Relaxed structures from a DFT study of interstitial H near the interface of amorphous HfO2 on amorphous SiO2

They can include metastable forms and reference structures, such as a clean host or a free molecule. Learned potentials proposed many of the starting structures, and made any amorphous part.

A periodic cell (HHf40O150Si35, charge +1), relaxed in r2SCAN:
226
Lattice="11 0 0 0 11 0 0 0 24.3671" pbc="T T T"
O 7 3.717 0.045
Hf 8.046 7.354 0.14
Si 7.961 2.402 0.165
Hf 3.338 10.757 0.213
O 1.141 3.242 0.547
O 0.823 8.651 0.634
O 6.976 1.297 0.912
Hf 4.351 7.592 0.889
O 9.26 2.829 1.077
Hf 10.561 4.627 1.146
O 6.254 8.009 1.206
O 1.631 0.121 1.254
H 4.385 4.045 1.443
O 9.048 8.734 1.392
Hf 10.739 10.36 1.367
O 8.713 5.865 1.534
Hf 7.23 10.075 1.455
O 3.559 9.33 1.848
O 3.918 0.999 1.914
O 8.931 0.151 1.956
Hf 1.997 1.959 2.043
O 4.339 3.65 2.334
O 0.677 5.836 2.278
O 3.446 6.754 2.473
O 0.085 1.303 2.732
Hf 5.69 1.912 2.66
O 5.837 10.824 2.905
O 7.359 3.036 2.992
O 0.159 9.16 3.027
Hf 9.202 1.886 3.093
O 9.815 4.118 3.231
Hf 1.577 7.657 3.185
Hf 7.916 4.989 3.277
O 7.5 9.109 3.278
O 1.458 3.36 3.414
Hf 9.305 8.281 3.414
Hf 3.71 10.476 3.503
O 6.028 5.606 3.694
Hf 4.059 5.279 3.785
O 2.429 0.939 3.921
Hf 0.407 4.969 4.316
O 8.155 0.601 4.355
O 8.376 6.682 4.397
O 10.914 7.098 4.367
O 2.753 8.772 4.417
O 5.253 1.751 4.559
O 2.189 6.01 4.593
Hf 6.683 10.073 4.851
Hf 1.142 1.967 5.072
O 10.024 2.299 5.134
O 4.697 10.199 5.207
O 3.864 3.907 5.267
O 9.254 9.11 5.3
O 7.673 4.436 5.469
O 6.149 8.174 5.477
O 4.483 6.316 5.593
O 0.295 0.15 5.726
O 1.292 3.892 5.825
Hf 6.578 6.237 5.79
O 10.204 5.298 6.014
Hf 9.208 0.319 6.067
Hf 4.109 8.408 6.14
Hf 9.848 7.297 6.201
Hf 4.461 2.244 6.346
O 2.449 1.666 6.636
Hf 9.131 3.605 6.592
Hf 2.743 5.164 6.609
O 7.293 10.652 6.689
O 8.395 1.826 7.135
O 8.094 6.833 7.097
O 0.477 8.029 7.116
O 2.783 9.748 7.331
Hf 0.817 10.065 7.287
O 3.144 7.043 7.44
O 4.893 0.591 7.518
O 5.942 2.911 7.574
O 9.786 10.322 7.775
O 3.453 3.702 7.915
O 5.085 8.763 7.886
O 0.006 3.058 7.979
O 1.269 5.501 8.039
O 5.876 5.794 8.028
Hf 6.778 0.993 8.218
Hf 1.832 2.254 8.537
O 8.807 4.261 8.478
O 0.882 0.487 8.715
Hf 1.68 7.411 8.808
Hf 4.041 10.357 8.944
Hf 7.823 6.061 8.981
Hf 5.131 4.023 9.239
Hf 10.826 4.63 9.24
O 9.824 6.502 9.255
Hf 4.913 7.385 9.333
O 3.345 1.287 9.495
O 8.437 1.15 9.643
O 0.437 8.953 9.555
O 6.104 10.466 9.581
O 3.193 8.501 9.651
Hf 10.072 10.836 9.747
O 6.943 7.625 9.8
O 3.822 5.789 9.903
O 5.976 2.223 10.036
O 6.878 4.654 10.192
O 1.391 3.535 10.264
O 1.095 6.279 10.507
Hf 7.973 2.928 10.592
O 9.067 9.286 10.656
O 9.842 3.718 10.892
Hf 10.421 7.697 10.893
O 3.999 3.647 10.998
Hf 7.056 9.371 11.002
O 10.822 0.92 11.162
O 5.125 8.335 11.276
O 3.902 10.589 11.251
Hf 4.196 1.674 11.397
Hf 2.608 5.076 11.46
Hf 0.273 2.634 11.912
O 8.975 6.648 11.865
Si 4.183 9.307 12.197
O 7.353 10.911 12.159
O 2.371 1.897 12.329
O 7.85 2.454 12.453
O 0.36 7.92 12.573
O 5.433 1.571 12.905
O 1.06 4.369 12.967
O 3.506 5.919 12.996
O 7.268 8.212 12.966
O 2.928 8.695 13.004
Si 7 1.199 13.06
Si 8.398 7.049 13.301
O 5.228 9.741 13.395
Si 1.861 1.438 13.84
O 0.336 1.935 13.787
O 1.984 10.866 13.981
O 7.712 5.843 14.12
Si 0.064 7.628 14.126
Si 6.178 8.673 14.146
O 9.677 4.181 14.256
O 9.455 7.785 14.292
Si 0.272 4.588 14.427
Si 4.34 6.045 14.373
O 5.377 7.312 14.414
Si 2.308 9.358 14.367
O 7.434 0.918 14.589
O 5.078 4.611 14.591
O 0.462 6.169 14.652
O 2.822 2.172 14.885
O 0.966 8.68 14.94
Si 8.414 4.767 15.121
O 7.065 9.382 15.296
O 3.405 9.307 15.548
O 7.241 3.804 15.723
O 3.488 6.295 15.748
O 0.732 3.905 15.815
Si 7.685 10.848 15.754
Si 5.624 3.903 15.954
O 9.241 10.907 16.233
O 4.977 2.442 16.259
Si 3.423 2.003 16.376
O 9.111 5.492 16.385
O 0.336 1.446 16.834
O 3.115 0.518 16.902
Si 3.375 9.944 17.032
O 6.877 0.259 17.082
Si 0.926 2.959 17.108
O 5.086 4.812 17.206
Si 4.221 6.198 17.202
Si 10.043 0.657 17.438
O 2.53 2.936 17.358
O 5.346 7.333 17.463
O 4.793 9.822 17.711
Si 8.952 5.721 17.968
O 2.374 9.089 17.968
O 9.181 1.801 18.232
Si 6.183 10.364 18.212
O 3.108 6.489 18.347
O 7.652 6.559 18.282
O 0.193 3.472 18.467
O 10.238 6.53 18.497
Si 6.45 7.511 18.632
O 7.015 9.031 18.61
O 10.414 10.575 18.593
O 8.737 4.326 18.742
Si 2.604 7.887 19.039
Si 9.719 3.099 19.052
O 5.971 0.276 19.508
O 1.225 7.61 19.77
Si 10.683 7.224 19.877
O 5.885 7.089 20.099
Si 9.906 10.191 20.087
O 3.648 8.387 20.193
O 9.857 8.583 20.207
O 8.441 10.79 20.409
Si 7.037 0.533 20.672
O 9.697 2.873 20.674
O 7.218 2.121 20.786
O 10.479 6.165 21.098
Si 4.708 7.567 21.103
O 10.926 10.843 21.175
Si 8.375 2.874 21.616
O 3.902 6.327 21.771
O 7.832 4.349 21.988
O 6.373 10.995 22.035
O 5.399 8.523 22.242
Si 0.427 0.298 22.629
O 0.977 1.843 22.583
O 5.203 4.24 22.61
O 1.028 7.496 22.65
Si 10.653 6.58 22.654
O 2.585 4.106 22.794
Si 3.873 5.135 22.881
O 8.538 2.071 23.039
Si 6.156 9.744 22.992
O 1.73 10.255 22.995
Si 6.688 4.654 23.102
O 9.419 7.465 23.141
Si 1.937 2.792 23.5
O 6.77 6.184 23.535
Si 1.588 8.65 23.597
O 10.737 5.333 23.699
O 10.435 0.003 23.845
O 7.515 9.334 23.777
O 3.196 8.587 23.861
O 3.053 1.782 24.114
O 3.972 5.818 24.349
O 5.297 10.289 24.283

A periodic cell (HHf40O150Si35, charge +1), relaxed in r2SCAN:
226
Lattice="11 0 0 0 11 0 0 0 24.3671" pbc="T T T"
O 5.398 9.96 0.026
Si 8.006 2.407 0.131
Hf 3.404 10.719 0.081
Hf 8.026 7.263 0.26
O 1.283 3.353 0.625
O 0.847 8.771 0.595
O 1.689 0.449 0.944
O 7.01 1.306 0.851
Hf 4.374 7.619 0.893
O 9.311 2.855 1.034
Hf 10.348 4.814 1.153
O 6.325 7.792 1.262
O 9.057 8.701 1.356
Hf 7.303 10.084 1.433
Hf 10.895 10.514 1.361
O 3.967 0.983 1.71
O 8.579 5.847 1.713
O 9.007 0.168 1.898
O 3.442 9.277 1.869
Hf 2.179 2.126 2.07
O 0.593 5.888 2.193
O 3.438 6.707 2.423
O 4.152 3.422 2.513
Hf 5.635 1.983 2.639
O 0.167 1.315 2.741
O 5.832 10.82 2.853
O 7.382 3.005 2.971
O 0.203 9.202 2.974
Hf 9.251 1.89 3.053
O 9.84 4.133 3.159
Hf 1.644 7.689 3.171
O 7.537 9.146 3.242
Hf 7.87 4.936 3.446
Hf 9.355 8.304 3.381
Hf 3.748 10.479 3.444
O 1.481 3.413 3.454
Hf 4.014 5.118 3.677
O 5.979 5.52 3.723
O 2.506 0.978 3.857
O 8.19 0.602 4.303
Hf 0.403 4.994 4.305
O 10.935 7.125 4.333
O 8.376 6.723 4.425
O 2.747 8.787 4.431
O 2.194 5.986 4.528
O 5.307 1.699 4.568
Hf 6.677 10.099 4.811
Hf 1.158 1.979 5.027
O 10.038 2.324 5.1
O 4.691 10.184 5.168
O 3.878 3.905 5.315
O 9.277 9.141 5.264
O 7.684 4.448 5.521
O 6.149 8.184 5.454
O 4.452 6.323 5.596
O 0.302 0.164 5.677
O 1.273 3.902 5.83
Hf 6.516 6.257 5.826
Hf 9.212 0.328 6.027
O 10.194 5.317 5.981
Hf 4.099 8.397 6.122
Hf 9.803 7.312 6.167
Hf 4.471 2.219 6.322
O 2.449 1.663 6.602
Hf 9.19 3.593 6.625
Hf 2.747 5.169 6.593
O 7.29 10.667 6.646
O 8.399 1.829 7.113
O 8.077 6.855 7.113
O 0.439 8.035 7.106
Hf 0.811 10.069 7.235
O 2.773 9.745 7.324
O 3.102 7.053 7.425
O 4.892 0.567 7.51
O 5.934 2.89 7.572
O 9.783 10.325 7.738
O 3.431 3.701 7.924
O 5.073 8.739 7.88
O 10.986 3.069 7.971
O 1.247 5.502 8.046
O 5.86 5.791 8.018
Hf 6.778 0.98 8.204
Hf 1.829 2.256 8.505
O 8.81 4.269 8.482
O 0.868 0.488 8.667
Hf 1.647 7.416 8.792
Hf 4.027 10.344 8.93
Hf 7.808 6.054 8.978
Hf 5.118 4.005 9.227
Hf 10.818 4.638 9.262
O 9.794 6.489 9.312
Hf 4.894 7.38 9.344
O 3.321 1.272 9.477
O 8.426 1.138 9.63
O 3.175 8.491 9.647
O 0.41 8.956 9.56
O 6.098 10.45 9.574
Hf 10.073 10.811 9.716
O 6.925 7.601 9.828
O 3.814 5.776 9.892
O 5.96 2.203 10.032
O 6.869 4.632 10.181
O 1.38 3.522 10.254
O 1.081 6.285 10.516
Hf 7.956 2.905 10.598
O 9.046 9.28 10.648
O 9.829 3.686 10.896
Hf 10.409 7.705 10.92
O 3.985 3.629 10.979
Hf 7.042 9.367 11.006
O 10.825 0.895 11.131
O 3.879 10.578 11.249
O 5.109 8.332 11.288
Hf 4.185 1.659 11.378
Hf 2.592 5.059 11.432
Hf 0.271 2.601 11.898
O 8.998 6.664 11.954
Si 4.166 9.304 12.205
O 7.327 10.903 12.173
O 2.366 1.886 12.326
O 7.823 2.44 12.463
O 0.35 8.006 12.587
O 5.401 1.567 12.903
O 1.029 4.359 12.94
O 3.5 5.895 12.963
O 7.255 8.225 13.002
O 2.933 8.678 13.038
Si 6.964 1.19 13.071
Si 8.408 7.098 13.373
O 5.204 9.75 13.405
Si 1.863 1.43 13.839
O 0.331 1.903 13.774
O 2.019 10.861 14.004
Si 0.06 7.677 14.133
O 7.737 5.916 14.242
Si 6.14 8.674 14.161
O 9.649 4.183 14.264
Si 4.314 6.032 14.345
O 9.461 7.873 14.34
Si 0.246 4.605 14.391
O 5.336 7.309 14.405
Si 2.331 9.354 14.403
O 7.366 0.916 14.613
O 5.079 4.615 14.589
O 0.422 6.188 14.599
O 2.812 2.18 14.886
O 0.989 8.679 14.98
Si 8.432 4.784 15.182
O 6.997 9.381 15.336
O 3.413 9.303 15.604
O 3.413 6.27 15.691
O 0.745 3.925 15.767
O 7.229 3.852 15.786
Si 7.607 10.853 15.786
Si 5.602 3.928 15.97
O 4.95 2.467 16.283
O 9.167 10.91 16.259
Si 3.397 2.01 16.383
O 9.22 5.421 16.451
O 0.281 1.477 16.804
O 3.074 0.524 16.908
O 6.789 0.266 17.115
Si 0.891 2.985 17.067
Si 3.321 9.949 17.085
O 5.023 4.847 17.199
Si 4.121 6.207 17.155
Si 9.99 0.696 17.42
O 2.488 2.94 17.357
O 5.197 7.393 17.403
O 4.696 9.86 17.853
Si 8.886 5.751 17.992
O 7.497 6.505 18.029
O 2.285 9.082 17.989
O 9.115 1.861 18.169
O 2.998 6.469 18.296
Si 6.134 10.357 18.26
O 0.137 3.529 18.407
Si 6.37 7.5 18.512
O 6.982 9.002 18.544
O 10.031 6.682 18.639
O 10.389 10.651 18.604
O 8.699 4.388 18.831
Si 9.678 3.13 19.012
Si 2.531 7.855 19.034
O 5.96 0.204 19.607
O 1.185 7.517 19.828
O 5.867 7.052 19.992
Si 10.611 7.315 19.991
Si 9.945 10.334 20.131
O 3.61 8.339 20.157
O 9.956 8.736 20.38
O 8.444 10.822 20.435
O 9.706 2.809 20.616
Si 7.024 0.496 20.759
O 7.175 2.091 20.85
Si 4.71 7.526 21.021
O 10.936 0.101 21.157
O 10.306 6.288 21.235
Si 8.407 2.827 21.585
O 3.929 6.266 21.67
O 7.936 4.333 21.906
O 5.421 8.475 22.145
O 6.44 10.93 22.151
O 5.314 4.256 22.561
Si 0.458 0.374 22.658
H 4.35 1.731 22.716
O 1.028 1.933 22.729
Si 10.894 6.158 22.718
O 2.757 4.061 22.802
Si 3.985 5.147 22.847
O 1.081 7.277 22.81
O 1.65 10.173 22.866
O 8.606 2.06 23.014
Si 6.807 4.68 23.016
Si 6.208 9.595 22.999
O 0.256 4.586 23.109
O 3.824 1.096 23.202
O 6.946 6.235 23.332
Si 1.394 3.39 23.355
Si 1.591 8.626 23.561
O 7.605 9.132 23.704
O 10.425 0.034 23.826
O 3.202 8.578 23.803
O 9.865 6.335 23.976
O 4.092 5.926 24.25
O 7.121 3.774 24.344

A periodic cell (HHf40O150Si35, net moment 1 μB), relaxed in r2SCAN:
226
Lattice="11 0 0 0 11 0 0 0 24.3671" pbc="T T T"
O 7.122 3.729 0.034
Si 8.035 2.379 0.161
Hf 8.051 7.363 0.154
Hf 3.321 10.766 0.215
H 5.096 2.834 0.582
O 1.235 3.27 0.565
O 0.821 8.735 0.59
O 7.055 1.265 0.882
Hf 4.337 7.607 0.905
O 9.339 2.795 1.075
O 1.638 0.283 1.249
Hf 10.608 4.613 1.155
O 6.252 8.007 1.215
O 9.045 8.728 1.402
Hf 10.819 10.413 1.394
O 8.726 5.84 1.496
Hf 7.266 10.099 1.468
O 3.966 0.903 1.871
O 3.458 9.295 1.872
O 9.002 0.149 1.989
Hf 2.206 2.101 2.091
O 0.659 5.866 2.289
O 3.439 6.717 2.473
O 4.1 3.389 2.567
Hf 5.639 1.972 2.657
O 0.15 1.371 2.899
O 7.368 3.022 2.948
O 5.843 10.82 2.91
O 0.196 9.143 3.011
Hf 9.233 1.888 3.109
O 9.809 4.127 3.231
Hf 7.9 4.977 3.212
Hf 1.623 7.639 3.216
O 7.53 9.137 3.292
O 1.47 3.446 3.422
Hf 9.327 8.286 3.411
Hf 3.727 10.47 3.498
O 5.978 5.511 3.63
Hf 4.006 5.111 3.687
O 2.523 1.002 3.929
Hf 0.382 4.988 4.341
O 8.344 6.67 4.336
O 8.172 0.601 4.366
O 10.912 7.105 4.404
O 2.753 8.768 4.457
O 5.33 1.71 4.604
O 2.188 5.986 4.592
Hf 6.675 10.105 4.84
Hf 1.113 1.972 5.013
O 9.997 2.322 5.168
O 4.688 10.187 5.214
O 3.879 3.898 5.331
O 9.265 9.098 5.309
O 7.645 4.423 5.438
O 6.15 8.177 5.442
O 4.481 6.3 5.573
O 0.284 0.155 5.698
Hf 6.546 6.227 5.703
O 1.275 3.881 5.831
O 10.176 5.3 6.038
Hf 9.201 0.331 6.078
Hf 4.122 8.376 6.124
Hf 9.83 7.306 6.219
Hf 4.455 2.206 6.326
O 2.43 1.646 6.615
Hf 9.082 3.613 6.576
Hf 2.755 5.159 6.593
O 7.293 10.646 6.693
O 8.051 6.802 7.063
O 0.466 8.033 7.127
O 8.379 1.826 7.152
O 2.777 9.723 7.34
Hf 0.824 10.074 7.25
O 3.152 7.029 7.447
O 4.886 0.565 7.527
O 5.923 2.89 7.579
O 9.793 10.304 7.767
O 3.424 3.692 7.941
O 5.085 8.747 7.886
O -0.001 3.046 7.999
O 1.259 5.505 8.035
O 5.837 5.771 8.054
Hf 6.766 0.979 8.221
Hf 1.83 2.25 8.5
O 8.792 4.242 8.486
O 0.88 0.47 8.698
Hf 1.675 7.41 8.798
Hf 7.793 6.038 8.948
Hf 4.026 10.34 8.938
Hf 5.114 4.009 9.227
Hf 10.821 4.627 9.229
O 9.793 6.496 9.248
Hf 4.904 7.368 9.325
O 3.328 1.271 9.494
O 8.434 1.125 9.644
O 0.429 8.943 9.575
O 6.096 10.448 9.586
O 3.188 8.488 9.659
Hf 10.082 10.809 9.735
O 6.937 7.601 9.804
O 3.797 5.785 9.91
O 5.968 2.204 10.037
O 6.869 4.635 10.19
O 1.389 3.535 10.264
O 1.075 6.274 10.503
Hf 7.975 2.918 10.568
O 9.058 9.267 10.648
O 9.841 3.706 10.89
Hf 10.412 7.678 10.889
O 3.995 3.637 11.001
Hf 7.051 9.355 10.99
O 10.825 0.9 11.153
O 5.124 8.321 11.285
O 3.894 10.578 11.254
Hf 4.198 1.663 11.378
Hf 2.598 5.064 11.44
Hf 0.275 2.619 11.887
O 8.985 6.636 11.902
Si 4.18 9.297 12.195
O 7.345 10.889 12.162
O 2.373 1.882 12.323
O 7.847 2.44 12.433
O 0.349 7.942 12.572
O 5.428 1.559 12.9
Si 6.996 1.189 13.043
O 1.046 4.357 12.954
O 3.494 5.907 12.991
O 7.267 8.209 12.979
O 2.928 8.687 13.013
Si 8.402 7.058 13.325
O 5.215 9.738 13.4
Si 1.858 1.433 13.829
O 0.334 1.926 13.774
O 1.984 10.861 13.996
Si 0.062 7.634 14.12
Si 6.167 8.672 14.146
O 9.663 4.171 14.248
O 7.715 5.863 14.163
O 9.457 7.806 14.312
Si 0.259 4.583 14.404
Si 4.329 6.041 14.361
O 5.365 7.309 14.41
Si 2.313 9.352 14.373
O 7.436 0.92 14.577
O 5.079 4.613 14.589
O 0.445 6.165 14.629
O 2.816 2.172 14.878
O 0.976 8.666 14.95
Si 8.42 4.763 15.133
O 7.045 9.386 15.303
O 3.408 9.307 15.561
O 7.239 3.809 15.737
O 3.475 6.289 15.737
Si 7.665 10.856 15.749
O 0.728 3.903 15.792
Si 5.62 3.912 15.954
O 9.216 10.905 16.249
O 4.963 2.457 16.264
Si 3.411 2.009 16.37
O 9.153 5.455 16.396
O 0.317 1.451 16.83
O 3.106 0.524 16.9
Si 3.368 9.951 17.041
O 6.841 0.289 17.062
Si 0.909 2.965 17.09
O 5.086 4.83 17.203
Si 4.213 6.211 17.187
Si 10.022 0.668 17.442
O 2.512 2.939 17.351
O 5.327 7.361 17.433
O 4.775 9.842 17.743
Si 8.951 5.731 17.966
O 2.365 9.095 17.975
O 9.159 1.824 18.215
O 7.637 6.574 18.194
Si 6.179 10.388 18.206
O 3.106 6.495 18.336
O 0.171 3.495 18.438
O 10.216 6.556 18.516
Si 6.454 7.537 18.583
O 7.03 9.053 18.555
O 10.401 10.602 18.607
O 8.72 4.351 18.764
Si 9.704 3.116 19.04
Si 2.608 7.888 19.042
O 5.979 0.283 19.514
O 1.232 7.6 19.771
Si 10.687 7.234 19.897
O 5.916 7.124 20.058
Si 9.907 10.214 20.108
O 3.659 8.384 20.187
O 9.884 8.605 20.23
O 8.428 10.776 20.42
Si 7.032 0.53 20.693
O 9.71 2.872 20.654
O 7.229 2.117 20.797
O 10.483 6.172 21.111
Si 4.738 7.564 21.082
O 10.907 10.898 21.187
Si 8.397 2.874 21.611
O 3.959 6.285 21.698
O 7.849 4.351 21.963
O 6.357 10.994 22.048
O 5.417 8.517 22.227
Si 0.422 0.336 22.648
O 0.982 1.877 22.605
O 1.042 7.503 22.645
O 5.238 4.232 22.66
Si 10.671 6.579 22.672
O 2.622 4.115 22.774
Si 3.906 5.146 22.867
O 8.599 2.07 23.021
Si 6.148 9.738 23.008
O 1.725 10.285 22.962
Si 6.734 4.656 23.109
O 9.439 7.46 23.161
Si 1.99 2.802 23.501
O 6.8 6.189 23.519
Si 1.595 8.683 23.565
O 10.776 5.325 23.703
O 3.197 8.62 23.846
O 7.516 9.341 23.782
O 10.439 0.031 23.865
O 3.126 1.777 24.043
O 3.96 5.92 24.278
O 5.28 10.265 24.294

A periodic cell (HHf40O150Si35, net moment 1 μB), relaxed in r2SCAN:
226
Lattice="11 0 0 0 11 0 0 0 24.3671" pbc="T T T"
O 5.401 9.966 0.015
Si 8.002 2.4 0.13
Hf 3.406 10.719 0.081
Hf 8.028 7.258 0.284
O 1.288 3.36 0.609
O 0.838 8.78 0.589
O 7.001 1.295 0.83
O 1.688 0.456 0.93
Hf 4.368 7.612 0.902
O 9.311 2.848 1.022
Hf 10.309 4.812 1.193
O 6.322 7.813 1.266
O 9.05 8.703 1.364
Hf 7.301 10.09 1.435
Hf 10.897 10.53 1.363
O 3.963 0.981 1.688
O 8.578 5.849 1.714
O 9.006 0.179 1.891
O 3.453 9.279 1.852
Hf 2.186 2.142 2.063
O 0.575 5.891 2.211
O 3.386 6.707 2.401
O 4.112 3.388 2.509
Hf 5.626 1.987 2.64
O 0.167 1.318 2.733
O 5.81 10.83 2.844
O 7.377 2.985 2.945
O 0.21 9.217 2.975
Hf 9.251 1.902 3.059
O 9.844 4.114 3.161
Hf 1.626 7.677 3.185
O 7.549 9.2 3.258
Hf 9.359 8.342 3.403
Hf 3.724 10.472 3.441
O 1.481 3.424 3.454
Hf 7.832 4.929 3.48
O 5.915 5.532 3.532
Hf 3.988 5.122 3.661
O 2.508 0.99 3.847
O 8.201 0.618 4.311
Hf 0.382 4.997 4.315
O 10.921 7.133 4.347
O 8.379 6.773 4.426
O 2.754 8.781 4.419
O 2.169 5.994 4.539
O 5.351 1.704 4.582
Hf 6.636 10.163 4.807
Hf 1.167 1.991 5.028
O 10.05 2.322 5.106
O 4.643 10.231 5.178
O 3.881 3.891 5.31
O 9.309 9.158 5.29
O 6.123 8.259 5.383
O 7.664 4.364 5.536
O 4.453 6.324 5.519
Hf 6.579 6.283 5.633
O 0.318 0.168 5.68
O 1.275 3.906 5.835
Hf 9.223 0.316 6.028
O 10.178 5.317 5.991
Hf 4.146 8.384 6.108
Hf 9.788 7.313 6.186
Hf 4.491 2.224 6.327
O 2.466 1.663 6.599
Hf 9.17 3.58 6.613
Hf 2.772 5.17 6.575
O 7.29 10.672 6.645
O 8.423 1.808 7.135
O 8.041 6.821 7.088
O 0.453 8.021 7.11
Hf 0.824 10.057 7.226
O 2.78 9.73 7.327
O 3.163 7.031 7.445
O 4.9 0.567 7.518
O 5.948 2.881 7.596
O 9.795 10.31 7.743
O 3.442 3.699 7.927
O 5.091 8.747 7.885
O 0.008 3.056 7.988
O 1.262 5.501 8.037
O 5.806 5.751 8.142
Hf 6.789 0.973 8.211
Hf 1.843 2.251 8.496
O 8.817 4.248 8.486
O 0.887 0.472 8.665
Hf 1.673 7.405 8.785
Hf 4.03 10.333 8.923
Hf 7.779 6.02 8.952
Hf 5.123 4.01 9.238
Hf 10.826 4.637 9.249
O 9.776 6.48 9.294
Hf 4.902 7.363 9.325
O 3.331 1.269 9.485
O 8.439 1.114 9.641
O 0.418 8.938 9.565
O 6.11 10.442 9.577
O 3.182 8.494 9.65
Hf 10.092 10.794 9.713
O 6.938 7.586 9.826
O 3.772 5.795 9.925
O 5.971 2.186 10.053
O 6.893 4.603 10.214
O 1.396 3.523 10.259
O 1.062 6.27 10.505
Hf 7.975 2.89 10.601
O 9.055 9.27 10.647
O 9.847 3.676 10.896
Hf 10.405 7.681 10.899
O 3.997 3.632 10.999
Hf 7.049 9.351 10.988
O 10.841 0.882 11.134
O 5.121 8.325 11.291
O 3.894 10.577 11.256
Hf 4.212 1.659 11.369
Hf 2.591 5.056 11.429
Hf 0.29 2.593 11.884
O 9.003 6.647 11.962
Si 4.176 9.298 12.2
O 7.324 10.874 12.187
O 2.384 1.882 12.326
O 7.844 2.414 12.468
O 0.352 7.983 12.575
O 5.412 1.558 12.914
O 1.019 4.353 12.946
O 3.489 5.887 12.98
O 7.253 8.209 13.006
O 2.934 8.675 13.028
Si 6.973 1.172 13.07
Si 8.41 7.089 13.373
O 5.197 9.736 13.421
Si 1.874 1.427 13.831
O 0.343 1.899 13.77
O 2.027 10.859 14.011
Si 0.06 7.666 14.119
Si 6.141 8.661 14.161
O 9.644 4.167 14.28
O 7.739 5.912 14.253
O 9.462 7.871 14.337
Si 0.241 4.596 14.39
Si 4.31 6.024 14.352
O 5.337 7.297 14.421
Si 2.333 9.346 14.391
O 7.374 0.905 14.618
O 5.077 4.607 14.601
O 0.41 6.18 14.606
O 2.817 2.177 14.889
O 0.989 8.671 14.965
Si 8.431 4.779 15.191
O 7 9.367 15.34
O 3.407 9.288 15.602
O 3.41 6.259 15.702
O 7.228 3.85 15.802
O 0.747 3.923 15.77
Si 7.612 10.838 15.784
Si 5.601 3.921 15.98
O 4.952 2.459 16.295
O 9.173 10.896 16.26
Si 3.398 2.002 16.383
O 9.22 5.419 16.458
O 0.283 1.474 16.798
O 3.072 0.515 16.906
O 6.8 0.253 17.117
Si 0.892 2.98 17.065
Si 3.321 9.939 17.079
O 5.021 4.838 17.212
Si 4.118 6.197 17.164
Si 9.992 0.693 17.415
O 2.488 2.93 17.361
O 5.192 7.385 17.415
O 4.7 9.855 17.842
Si 8.888 5.751 17.997
O 7.495 6.499 18.033
O 2.289 9.074 17.989
O 9.115 1.862 18.157
O 2.993 6.46 18.304
Si 6.135 10.35 18.26
O 0.138 3.521 18.407
Si 6.366 7.491 18.522
O 10.028 6.688 18.64
O 6.977 8.993 18.555
O 10.398 10.657 18.603
O 8.703 4.386 18.834
Si 9.678 3.125 19.01
Si 2.532 7.85 19.038
O 5.958 0.204 19.602
O 1.182 7.521 19.828
O 5.865 7.039 19.999
Si 10.608 7.321 19.995
Si 9.948 10.342 20.13
O 3.615 8.335 20.154
O 9.953 8.744 20.373
O 8.444 10.832 20.415
O 9.703 2.798 20.61
Si 7.024 0.497 20.754
O 7.171 2.094 20.842
Si 4.71 7.523 21.029
O 10.937 0.106 21.155
O 10.295 6.299 21.234
Si 8.405 2.826 21.585
O 3.923 6.265 21.671
O 7.942 4.335 21.899
O 5.425 8.478 22.139
O 6.448 10.923 22.141
O 5.326 4.264 22.544
Si 0.464 0.374 22.66
H 4.368 1.723 22.723
O 1.036 1.931 22.717
Si 10.892 6.15 22.717
O 2.775 4.048 22.797
Si 3.991 5.141 22.847
O 1.075 7.276 22.806
O 1.648 10.166 22.855
O 8.601 2.054 23.007
O 0.272 4.577 23.044
Si 6.815 4.686 23.014
Si 6.217 9.592 23.001
O 3.825 1.076 23.174
Si 1.397 3.392 23.343
O 6.953 6.238 23.334
Si 1.588 8.623 23.562
O 7.611 9.129 23.699
O 10.424 0.038 23.821
O 3.2 8.566 23.8
O 9.864 6.319 23.97
O 4.102 5.918 24.248
O 7.121 3.769 24.333
